Relaxed surfaces of Ti3O (P312)

Miller indices refer to the conventional cell with roughly a = 5.1 Å, c = 14.2 Å. A slab's termination, or an adsorbate's site, needn't be the most stable one. Unless it was free, the lattice is the bulk crystal's, which may come from another functional.

A (11-23) slab with CO added as an adsorbate (CO25Ti72), relaxed in HSE06+D4 with the first 48 atoms held:
98
Lattice="8.8872 0 0 -4.4436 16.1697 0 0 0 21.8093" pbc="T T F"
O 4.431 1.213 6.107
O 7.426 1.221 6.115
O 0.021 6.598 6.099
O 5.902 6.59 6.098
O 1.463 12.01 6.117
O 4.459 11.995 6.109
Ti 1.48 5.103 6.202
Ti 4.425 5.103 6.198
Ti 7.416 5.174 6.212
Ti 0.008 10.507 6.198
Ti 5.908 10.489 6.193
Ti 2.957 10.584 6.231
Ti -1.471 15.881 6.196
Ti 4.473 15.901 6.202
Ti 1.481 15.963 6.213
Ti -0.08 2.712 6.495
Ti 3.046 2.693 6.489
Ti 1.387 8.103 6.496
Ti 4.533 8.091 6.496
Ti -3.042 13.478 6.485
Ti 0.082 13.504 6.491
Ti 5.921 2.675 6.585
Ti -1.484 8.046 6.56
Ti 2.968 13.468 6.586
Ti 4.41 0.949 8.34
Ti 7.433 0.929 8.33
Ti 0.026 6.343 8.338
Ti 5.895 6.314 8.321
Ti 1.468 11.742 8.338
Ti 4.465 11.734 8.338
Ti 1.481 0.973 8.388
Ti 2.957 6.364 8.375
Ti -1.479 11.733 8.37
O 0.011 2.454 8.539
O 2.943 2.459 8.543
O 4.431 7.845 8.538
O 1.497 7.851 8.536
O -2.943 13.235 8.536
O -0.019 13.234 8.532
Ti 1.481 3.957 8.682
Ti 4.392 3.958 8.705
Ti 7.448 3.96 8.703
Ti 0.032 9.349 8.714
Ti 2.962 9.345 8.681
Ti 5.895 9.345 8.709
Ti -1.485 14.74 8.673
Ti 1.435 14.746 8.711
Ti 4.494 14.745 8.709
Ti -0.071 2.139 10.574
Ti 3.026 2.136 10.575
Ti 5.922 2.15 10.598
Ti -1.483 7.517 10.606
Ti 1.407 7.511 10.573
Ti 4.522 7.517 10.568
Ti -3.027 12.926 10.587
Ti 0.068 12.922 10.582
Ti 2.963 12.935 10.591
O 4.466 3.658 10.746
O 7.375 3.65 10.746
O -0.032 9.054 10.743
O 5.955 9.055 10.746
O 1.52 14.432 10.734
O 4.402 14.434 10.73
Ti -0.035 5.149 10.924
Ti 5.927 5.131 10.881
Ti 3.015 5.201 10.942
Ti 1.456 10.552 10.897
Ti 4.472 10.569 10.89
Ti 0.02 15.927 10.931
Ti 2.954 15.924 10.885
Ti -1.48 10.58 10.984
Ti -3.004 15.969 10.966
Ti 1.467 3.41 12.632
Ti 2.965 8.762 12.599
Ti -1.48 14.268 12.555
Ti 4.32 3.378 12.764
Ti 7.52 3.377 12.783
Ti 0.045 8.784 12.758
Ti 5.887 8.801 12.772
Ti 1.387 14.149 12.762
Ti 4.541 14.173 12.755
Ti 2.974 0.927 13.018
Ti 5.911 1.013 13.04
Ti -1.455 6.408 13.049
O 1.522 10.277 13.041
O 4.409 10.285 13.035
Ti 2.966 11.745 13.014
Ti -0.012 1.011 13.07
O -0.012 4.897 13.109
O 2.977 4.884 13.119
Ti 1.485 6.314 13.055
Ti 4.474 6.389 13.062
Ti -3.005 11.695 13.141
Ti 0.052 11.687 13.148
O -2.985 15.668 13.144
O 0.033 15.669 13.115
C -1.474 10.161 13.3
O -1.478 11.274 14.269

A (11-23) slab with F added as an adsorbate (FO24Ti72), relaxed in r2SCAN with the first 48 atoms held:
97
Lattice="8.8872 0 0 -4.4436 16.1697 0 0 0 21.8093" pbc="T T F"
O 4.431 1.213 6.107
O 7.426 1.221 6.115
O 0.021 6.598 6.099
O 5.902 6.59 6.098
O 1.463 12.01 6.117
O 4.459 11.995 6.109
Ti 1.48 5.103 6.202
Ti 4.425 5.103 6.198
Ti 7.416 5.174 6.212
Ti 0.008 10.507 6.198
Ti 5.908 10.489 6.193
Ti 2.957 10.584 6.231
Ti -1.471 15.881 6.196
Ti 4.473 15.901 6.202
Ti 1.481 15.963 6.213
Ti -0.08 2.712 6.495
Ti 3.046 2.693 6.489
Ti 1.387 8.103 6.496
Ti 4.533 8.091 6.496
Ti -3.042 13.478 6.485
Ti 0.082 13.504 6.491
Ti 5.921 2.675 6.585
Ti -1.484 8.046 6.56
Ti 2.968 13.468 6.586
Ti 4.41 0.949 8.34
Ti 7.433 0.929 8.33
Ti 0.026 6.343 8.338
Ti 5.895 6.314 8.321
Ti 1.468 11.742 8.338
Ti 4.465 11.734 8.338
Ti 1.481 0.973 8.388
Ti 2.957 6.364 8.375
Ti -1.479 11.733 8.37
O 0.011 2.454 8.539
O 2.943 2.459 8.543
O 4.431 7.845 8.538
O 1.497 7.851 8.536
O -2.943 13.235 8.536
O -0.019 13.234 8.532
Ti 1.481 3.957 8.682
Ti 4.392 3.958 8.705
Ti 7.448 3.96 8.703
Ti 0.032 9.349 8.714
Ti 2.962 9.345 8.681
Ti 5.895 9.345 8.709
Ti -1.485 14.74 8.673
Ti 1.435 14.746 8.711
Ti 4.494 14.745 8.709
Ti -0.053 2.142 10.6
Ti 3.004 2.14 10.603
Ti 5.924 2.146 10.624
Ti 1.435 7.529 10.594
Ti 4.494 7.527 10.609
Ti -2.994 12.934 10.6
Ti 0.03 12.927 10.595
Ti 2.961 12.932 10.62
Ti -1.483 7.531 10.657
O 4.457 3.648 10.767
O 7.384 3.645 10.765
O -0.03 9.036 10.764
O 5.945 9.05 10.773
O 1.496 14.424 10.771
O 4.429 14.429 10.767
Ti 5.925 5.133 10.947
Ti -1.482 10.544 10.95
Ti 2.957 15.91 10.936
Ti -0.032 5.151 10.964
Ti 2.99 5.169 10.975
Ti 1.454 10.533 10.974
Ti 4.463 10.55 10.96
Ti 0.024 15.931 10.97
Ti -2.995 15.961 10.991
Ti 1.476 3.425 12.708
Ti 2.958 8.806 12.69
Ti -1.482 14.223 12.747
Ti 4.358 3.373 12.809
Ti 7.493 3.395 12.816
Ti 0.141 8.781 12.79
Ti 5.824 8.801 12.798
Ti 1.391 14.17 12.81
Ti 4.532 14.182 12.809
Ti 2.971 0.926 13.098
Ti -0.02 0.994 13.111
Ti 5.921 0.994 13.108
Ti 1.487 6.315 13.089
Ti 4.431 6.325 13.14
Ti -1.429 6.352 13.145
Ti 2.965 11.692 13.07
Ti -2.967 11.77 13.111
Ti 0.017 11.767 13.114
O -0.007 4.896 13.181
O 2.977 4.883 13.175
O 1.48 10.271 13.202
O 4.461 10.276 13.173
O -2.985 15.678 13.213
O 0.02 15.671 13.211
F 5.948 7.2 14.188
